Relaxed structures: P63/mmc Ti3Al(0001) on P4/nmm LaOF(100)

4 cells of Ti3Al(0001) on 5 of LaOF(100), with [11-20] along [001]; the film is strained by +2.1% and +1.0% in the plane and −0.7% along its normal. The learned potential PET-MAD placed the film on the substrate, for up to three pairs of terminations. DFT then relaxed up to 6 Å on each side of the interface, with the rest of the substrate held and the rest of the film rigid, and the same atoms of each slab alone.

The interface (20 Al, 45 F, 45 La, 45 O and 60 Ti atoms), relaxed in r2SCAN+rVV10:
215
Lattice="0 5.7971 0 -20.2934 0 0 0 0 43.2" pbc="T T F"
O -20.29 0.122 7.46
O -16.231 0.122 7.46
O -12.172 0.122 7.46
O -8.114 0.122 7.46
O -4.055 0.122 7.46
La -18.265 1.296 7.549
La -14.206 1.296 7.549
La -10.148 1.296 7.549
La -6.089 1.296 7.549
La -2.03 1.296 7.549
F -20.287 2.889 7.532
F -16.228 2.889 7.532
F -12.17 2.889 7.532
F -8.111 2.889 7.532
F -4.052 2.889 7.532
La -16.235 4.572 9.389
La -12.177 4.572 9.389
La -8.118 4.572 9.389
La -4.059 4.572 9.389
La -0.001 4.572 9.389
O -18.266 0.053 9.458
O -14.207 0.053 9.458
O -10.148 0.053 9.458
O -6.09 0.053 9.458
O -2.031 0.053 9.458
F -18.264 2.913 9.48
F -14.205 2.913 9.48
F -10.146 2.913 9.48
F -6.088 2.913 9.48
F -2.029 2.913 9.48
La -18.266 1.248 11.545
La -14.207 1.248 11.545
La -10.148 1.248 11.545
La -6.09 1.248 11.545
La -2.031 1.248 11.545
F -16.234 2.899 11.512
F -12.176 2.899 11.512
F -8.117 2.899 11.512
F -4.058 2.899 11.512
F 0 2.899 11.512
O -16.235 5.788 11.506
O -12.177 5.788 11.506
O -8.118 5.788 11.506
O -4.059 5.788 11.506
O 0 5.788 11.506
O -18.264 0 13.548
O -14.205 0 13.548
O -10.147 0 13.548
O -6.088 0 13.548
O -2.029 0 13.548
F -18.264 2.899 13.548
F -14.205 2.899 13.548
F -10.147 2.899 13.548
F -6.088 2.899 13.548
F -2.029 2.899 13.548
La -16.235 4.543 13.548
La -12.176 4.543 13.548
La -8.117 4.543 13.548
La -4.059 4.543 13.548
La 0 4.543 13.548
O -16.235 0 15.577
O -12.176 0 15.577
O -8.117 0 15.577
O -4.059 0 15.577
O 0 0 15.577
La -18.264 1.254 15.577
La -14.205 1.254 15.577
La -10.147 1.254 15.577
La -6.088 1.254 15.577
La -2.029 1.254 15.577
F -16.235 2.899 15.577
F -12.176 2.899 15.577
F -8.117 2.899 15.577
F -4.059 2.899 15.577
F 0 2.899 15.577
O -18.264 0 17.607
O -14.205 0 17.607
O -10.147 0 17.607
O -6.088 0 17.607
O -2.029 0 17.607
F -18.264 2.899 17.607
F -14.205 2.899 17.607
F -10.147 2.899 17.607
F -6.088 2.899 17.607
F -2.029 2.899 17.607
La -16.235 4.543 17.607
La -12.176 4.543 17.607
La -8.117 4.543 17.607
La -4.059 4.543 17.607
La 0 4.543 17.607
La -14.222 1.264 19.636
La -2.011 1.261 19.639
F -16.206 2.881 19.552
F -12.142 2.896 19.64
F -8.117 2.881 19.554
F -4.095 2.895 19.636
F -0.025 2.877 19.55
O -12.193 5.767 19.627
O -4.038 5.767 19.626
O -16.218 0.003 19.685
O -8.118 0.019 19.694
La -18.265 1.291 19.657
La -10.15 1.261 19.654
La -6.084 1.262 19.654
O -0.017 5.794 19.688
F -18.259 3.155 21.292
F -14.269 3.036 21.465
F -1.967 3.037 21.453
F -9.99 3.005 21.583
F -6.245 3.002 21.587
La -12.191 4.493 21.58
La -4.045 4.487 21.576
O -5.894 0.037 21.747
La -20.279 4.558 21.713
La -16.245 4.57 21.715
La -8.114 4.676 21.748
O -10.338 0.038 21.756
O -2.107 0.043 21.795
O -18.263 0.065 21.761
O -14.125 0.056 21.786
F -12.212 2.276 22.838
F -4.011 2.278 22.818
F -20.174 2.382 22.856
F -16.368 2.433 22.911
O -8.111 0.548 23.229
La -14.352 1.487 23.628
La -1.889 1.47 23.633
La -10.024 1.556 23.648
La -6.184 1.547 23.656
La -18.262 1.182 23.793
F -8.129 3.247 23.95
O -16.122 5.614 23.983
O -0.103 5.586 24
O -4.629 0.78 25.431
O -11.506 0.752 25.521
Ti -15.861 5.24 25.858
Ti -0.351 5.162 25.855
Ti -8.16 3.51 26.148
Al -2.882 3.642 26.449
Al -13.297 3.657 26.43
Al -8.07 0.691 26.539
Ti -10.673 5.031 26.467
Ti -5.478 5.112 26.475
Ti -13.203 0.743 26.572
Ti -3.001 0.763 26.612
Ti -18.236 3.674 26.643
Al -18.227 0.761 26.748
Ti -15.762 2.209 26.717
Ti -10.655 2.156 26.706
Ti -5.552 2.209 26.707
Ti -0.488 2.212 26.718
Ti -12.207 5.052 28.742
Ti -7.156 5.064 28.738
Ti -19.909 0.688 28.814
Al -14.85 0.736 28.807
Ti -9.722 0.685 28.805
Al -4.686 0.717 28.837
Ti -12.374 2.223 28.756
Ti -7.294 2.186 28.775
Ti -2.21 2.186 28.844
Al -19.907 3.68 28.823
Ti -14.795 3.714 28.766
Al -9.717 3.657 28.771
Ti -4.584 3.69 28.764
Ti -2.087 5.037 28.751
Ti -17.291 5.099 28.797
Ti -17.471 2.221 28.879
Al -18.216 0.738 31.08
Ti -13.186 0.738 31.078
Al -8.069 0.738 31.08
Ti -3.04 0.738 31.078
Ti -15.671 2.169 31.08
Ti -10.586 2.22 31.08
Ti -5.524 2.169 31.08
Ti -0.44 2.22 31.08
Ti -18.26 3.636 31.078
Al -13.143 3.636 31.08
Ti -8.113 3.636 31.078
Al -2.996 3.636 31.08
Ti -15.66 5.119 31.08
Ti -10.598 5.067 31.08
Ti -5.513 5.119 31.08
Ti -0.451 5.067 31.08
Al -14.832 0.742 33.344
Al -4.685 0.742 33.344
Al -19.905 3.64 33.344
Al -9.759 3.64 33.344
Ti -19.864 0.739 33.402
Ti -9.718 0.739 33.402
Ti -17.374 2.171 33.406
Ti -12.299 2.208 33.406
Ti -7.228 2.171 33.406
Ti -2.152 2.208 33.406
Ti -14.791 3.638 33.402
Ti -4.644 3.638 33.402
Ti -17.372 5.107 33.406
Ti -12.301 5.07 33.406
Ti -7.225 5.107 33.406
Ti -2.154 5.07 33.406
Ti -13.266 0.738 35.608
Ti -3.119 0.738 35.608
Ti -15.629 2.096 35.605
Ti -5.482 2.096 35.605
Ti -10.557 2.275 35.605
Ti -0.41 2.275 35.605
Ti -18.34 3.636 35.608
Ti -8.193 3.636 35.608
Ti -10.555 4.994 35.605
Ti -0.408 4.994 35.605
Ti -15.63 5.173 35.605
Ti -5.483 5.173 35.605
Al -18.22 0.737 35.712
Al -8.073 0.737 35.712
Al -13.146 3.636 35.712
Al -2.999 3.636 35.712

The strained slab of P63/mmc Ti3Al(0001) alone (20 Al and 60 Ti atoms), relaxed in r2SCAN+rVV10:
80
Lattice="0 5.7971 0 -20.2934 0 0 0 0 22.4" pbc="T T F"
Al -18.207 0.726 6.576
Al -8.061 0.726 6.576
Al -13.134 3.625 6.576
Al -2.987 3.625 6.576
Ti -13.227 0.727 6.704
Ti -3.08 0.727 6.704
Ti -15.639 2.121 6.704
Ti -5.492 2.121 6.704
Ti -10.566 2.232 6.705
Ti -0.419 2.232 6.705
Ti -18.3 3.626 6.704
Ti -8.153 3.626 6.704
Ti -10.565 5.019 6.704
Ti -0.419 5.019 6.704
Ti -15.639 5.13 6.705
Ti -5.492 5.13 6.705
Ti -19.852 0.728 8.869
Al -14.827 0.728 8.939
Ti -9.705 0.728 8.869
Al -4.681 0.728 8.939
Ti -17.369 2.159 8.869
Ti -12.293 2.192 8.87
Ti -7.222 2.159 8.869
Ti -2.146 2.192 8.87
Al -19.901 3.627 8.939
Ti -14.779 3.626 8.869
Al -9.754 3.627 8.939
Ti -4.632 3.626 8.869
Ti -17.366 5.09 8.87
Ti -12.296 5.057 8.869
Ti -7.22 5.09 8.87
Ti -2.149 5.057 8.869
Al -18.213 0.723 11.199
Ti -13.183 0.723 11.198
Al -8.066 0.723 11.199
Ti -3.036 0.723 11.198
Ti -15.668 2.154 11.199
Ti -10.583 2.205 11.199
Ti -5.521 2.154 11.199
Ti -0.436 2.205 11.199
Ti -18.256 3.621 11.198
Al -13.139 3.621 11.199
Ti -8.11 3.621 11.198
Al -2.993 3.621 11.199
Ti -15.656 5.104 11.199
Ti -10.594 5.053 11.199
Ti -5.509 5.104 11.199
Ti -0.447 5.053 11.199
Ti -19.861 0.724 13.521
Al -14.829 0.727 13.463
Ti -9.714 0.724 13.521
Al -4.682 0.727 13.463
Ti -17.371 2.157 13.526
Ti -12.295 2.193 13.525
Ti -7.224 2.157 13.526
Ti -2.148 2.193 13.525
Al -19.902 3.625 13.463
Ti -14.787 3.623 13.521
Al -9.755 3.625 13.463
Ti -4.641 3.623 13.521
Ti -17.369 5.092 13.525
Ti -12.297 5.055 13.526
Ti -7.222 5.092 13.525
Ti -2.151 5.055 13.526
Ti -13.263 0.723 15.727
Ti -3.116 0.723 15.727
Ti -15.625 2.081 15.724
Ti -5.478 2.081 15.724
Ti -10.553 2.26 15.724
Ti -0.407 2.26 15.724
Ti -18.336 3.621 15.727
Ti -8.189 3.621 15.727
Ti -10.552 4.98 15.724
Ti -0.405 4.98 15.724
Ti -15.627 5.159 15.724
Ti -5.48 5.159 15.724
Al -18.216 0.722 15.832
Al -8.069 0.722 15.832
Al -13.143 3.621 15.832
Al -2.996 3.621 15.832
